Relaxed crystal structures

Cu2CoAlO4 (P2/m), relaxed in r2SCAN:
{"group": "P2/m", "cell": {"a": 4.902, "b": 2.842, "c": 5.867, "beta": 105.96}, "sites": [["Co", "1a", 0, 0, 0], ["Al", "1e", 0.5, 0.5, 0], ["Cu", "1f", 0, 0.5, 0.5], ["Cu", "1g", 0.5, 0, 0.5], ["O", "2m", 0.3943, 0, 0.1723], ["O", "2n", 0.8877, 0.5, 0.1727]]}
